Relaxed structures: Pnma ThS2(001) on P63/mmc MoSe2(0001)

2 cells of ThS2(001) on 7 of MoSe2(0001), with [110] along [5-4-10]; the film is strained by +4.3% and +2.2% in the plane and −2.6% along its normal. The learned potential PET-MAD placed the film on the substrate, for up to three pairs of terminations. DFT then relaxed up to 6 Å on each side of the interface, with the rest of the substrate held and the rest of the film rigid, and the same atoms of each slab alone.

The interface (28 Mo, 48 S, 56 Se and 24 Th atoms), relaxed in r2SCAN+rVV10:
156
Lattice="-1.655 8.5995 0 -6.6199 -5.733 0 0 0 64" pbc="T T F"
Se -6.615 -1.911 7.288
Se -3.305 -1.911 7.288
Se -4.96 0.955 7.288
Se -1.65 0.955 7.288
Se -6.615 3.822 7.288
Se -3.305 3.822 7.288
Se -1.65 6.688 7.288
Mo -6.617 -3.823 8.943
Mo -4.962 -0.956 8.943
Mo -1.652 -0.956 8.943
Mo -6.617 1.91 8.943
Mo -3.307 1.91 8.943
Mo -4.962 4.777 8.943
Mo -1.652 4.777 8.943
Se -6.617 -1.912 10.592
Se -3.307 -1.912 10.592
Se -4.962 0.954 10.592
Se -1.653 0.954 10.592
Se -6.617 3.821 10.592
Se -3.308 3.821 10.592
Se -1.653 6.687 10.592
Se -6.62 -3.822 13.877
Se -4.965 -0.955 13.877
Se -1.655 -0.956 13.877
Se -6.62 1.911 13.877
Se -3.31 1.911 13.877
Se -4.965 4.777 13.877
Se -1.655 4.777 13.877
Mo -6.62 -1.911 15.536
Mo -3.31 -1.911 15.536
Mo -4.965 0.956 15.536
Mo -1.655 0.955 15.536
Mo -6.62 3.822 15.536
Mo -3.31 3.822 15.536
Mo -1.655 6.689 15.536
Se -6.62 -3.822 17.195
Se -4.965 -0.955 17.195
Se -1.655 -0.956 17.195
Se -6.62 1.911 17.195
Se -3.31 1.911 17.195
Se -4.965 4.777 17.195
Se -1.655 4.777 17.195
Se -6.62 -1.911 20.44
Se -3.31 -1.911 20.44
Se -4.965 0.956 20.44
Se -1.655 0.955 20.44
Se -6.62 3.822 20.44
Se -3.31 3.822 20.44
Se -1.655 6.689 20.44
Mo -6.62 -3.822 22.099
Mo -4.965 -0.955 22.099
Mo -1.655 -0.956 22.099
Mo -6.62 1.911 22.099
Mo -3.31 1.911 22.099
Mo -4.965 4.777 22.099
Mo -1.655 4.777 22.099
Se -6.62 -1.911 23.758
Se -3.31 -1.911 23.758
Se -4.965 0.956 23.758
Se -1.655 0.955 23.758
Se -6.62 3.822 23.758
Se -3.31 3.822 23.758
Se -1.655 6.689 23.758
Se -6.639 -3.841 26.979
Se -4.992 -0.988 26.956
Se -1.675 -0.962 26.979
Se -6.659 1.894 26.961
Se -3.327 1.898 26.972
Se -4.98 4.767 26.967
Se -1.677 4.754 26.973
Mo -6.641 -1.933 28.633
Mo -3.331 -1.92 28.622
Mo -5.002 0.926 28.592
Mo -1.674 0.943 28.641
Mo -6.629 3.805 28.625
Mo -3.334 3.812 28.632
Mo -1.684 6.659 28.628
Se -6.617 -3.848 30.291
Se -4.985 -0.963 30.268
Se -1.672 -0.962 30.303
Se -6.647 1.875 30.271
Se -3.377 1.882 30.266
Se -4.979 4.782 30.277
Se -1.675 4.752 30.297
S -1.82 2.264 33.114
S -5.979 3.687 33.119
S -5.431 -1.434 33.649
Th -4.451 1.388 33.646
S -2.951 5.744 33.615
Th -0.321 -0.061 33.663
S -2.726 -0.292 35.007
S -6.852 1.128 35.007
Th -3.644 -2.967 35.231
Th -1.166 4.191 35.225
S -6.408 -4.262 35.844
S -3.925 2.913 35.831
S -5.156 -0.651 37.217
S -2.681 6.512 37.205
Th -2.405 0.607 37.641
Th -6.543 2.04 37.638
S -1.44 3.402 37.982
S -5.577 4.835 37.982
S -6.663 -4.997 39.135
S -4.181 2.169 39.135
Th -5.713 -2.239 39.534
Th -3.23 4.927 39.534
S -2.942 -0.941 39.934
S -7.079 0.492 39.934
S -1.704 2.643 41.384
S -5.841 4.076 41.384
Th -0.334 -0.091 41.782
Th -4.472 1.343 41.782
S -5.422 -1.415 42.183
S -2.94 5.752 42.183
S -2.681 -0.18 43.335
S -6.818 1.253 43.335
Th -3.632 -2.94 43.736
Th -1.149 4.227 43.736
S -6.399 -4.238 44.135
S -3.917 2.928 44.135
S -5.157 -0.655 45.585
S -2.675 6.511 45.585
Th -2.388 0.646 45.984
Th -6.526 2.079 45.984
S -1.44 3.402 46.384
S -5.577 4.835 46.384
S -6.663 -4.997 47.536
S -4.181 2.169 47.536
Th -5.713 -2.239 47.935
Th -3.23 4.927 47.935
S -2.942 -0.941 48.336
S -7.079 0.492 48.336
S -1.704 2.643 49.786
S -5.841 4.076 49.786
Th -0.334 -0.091 50.184
Th -4.472 1.343 50.184
S -5.422 -1.415 50.585
S -2.94 5.752 50.585
S -2.681 -0.18 51.736
S -6.818 1.253 51.736
Th -3.653 -2.994 52.051
Th -1.17 4.172 52.051
S -6.393 -4.213 52.481
S -3.911 2.954 52.481
S -5.149 -0.605 53.878
S -2.666 6.561 53.878
Th -2.421 0.608 54.569
Th -6.559 2.041 54.569
S -1.487 3.276 54.661
S -5.625 4.71 54.661
Th -5.697 -2.174 55.984
Th -3.215 4.993 55.984
S -6.684 -5.023 56.127
S -4.202 2.143 56.127
S -3.121 -1.437 56.81
S -7.258 -0.004 56.81

The strained slab of Pnma ThS2(001) alone (48 S and 24 Th atoms), relaxed in r2SCAN+rVV10:
72
Lattice="-1.655 8.5995 0 -6.6199 -5.733 0 0 0 38.4" pbc="T T F"
S -6.283 2.868 6.93
S -1.904 2.132 7.599
S -5.405 -1.503 8.283
Th -0.327 -0.177 8.269
Th -4.568 1.294 8.269
S -3.057 5.708 8.282
S -2.702 -0.175 9.724
S -6.922 1.021 9.749
Th -1.253 4.011 9.675
Th -3.597 -2.756 10.083
S -6.278 -4.252 10.371
S -4.071 3.01 10.373
S -5.065 -0.669 11.914
S -2.806 6.573 11.913
Th -6.558 2.068 12.288
Th -2.426 0.617 12.358
S -1.46 3.414 12.657
S -5.598 4.847 12.657
S -6.684 -4.986 13.809
S -4.201 2.18 13.809
Th -5.733 -2.228 14.209
Th -3.251 4.938 14.209
S -2.962 -0.93 14.609
S -7.1 0.503 14.609
S -1.724 2.654 16.059
S -5.862 4.088 16.059
Th -0.355 -0.079 16.457
Th -4.493 1.354 16.457
S -5.443 -1.403 16.858
S -2.961 5.763 16.858
S -2.702 -0.169 18.01
S -6.839 1.264 18.01
Th -3.653 -2.928 18.41
Th -1.17 4.238 18.41
S -6.42 -4.227 18.809
S -3.937 2.939 18.809
S -5.178 -0.644 20.26
S -2.696 6.523 20.26
Th -2.409 0.657 20.659
Th -6.547 2.09 20.659
S -1.46 3.414 21.059
S -5.598 4.847 21.059
S -6.684 -4.986 22.211
S -4.201 2.18 22.211
Th -5.733 -2.228 22.61
Th -3.251 4.938 22.61
S -2.962 -0.93 23.011
S -7.1 0.503 23.011
S -1.724 2.654 24.461
S -5.862 4.088 24.461
Th -0.355 -0.079 24.859
Th -4.493 1.354 24.859
S -5.443 -1.403 25.259
S -2.961 5.763 25.259
S -2.702 -0.169 26.411
S -6.839 1.264 26.411
Th -3.673 -2.982 26.726
Th -1.191 4.184 26.726
S -6.414 -4.201 27.156
S -3.932 2.965 27.156
S -5.17 -0.594 28.552
S -2.687 6.573 28.552
Th -2.442 0.619 29.244
Th -6.579 2.052 29.244
S -1.508 3.288 29.335
S -5.646 4.721 29.335
Th -5.718 -2.162 30.659
Th -3.235 5.004 30.659
S -6.705 -5.011 30.802
S -4.222 2.155 30.802
S -3.141 -1.425 31.485
S -7.279 0.008 31.485
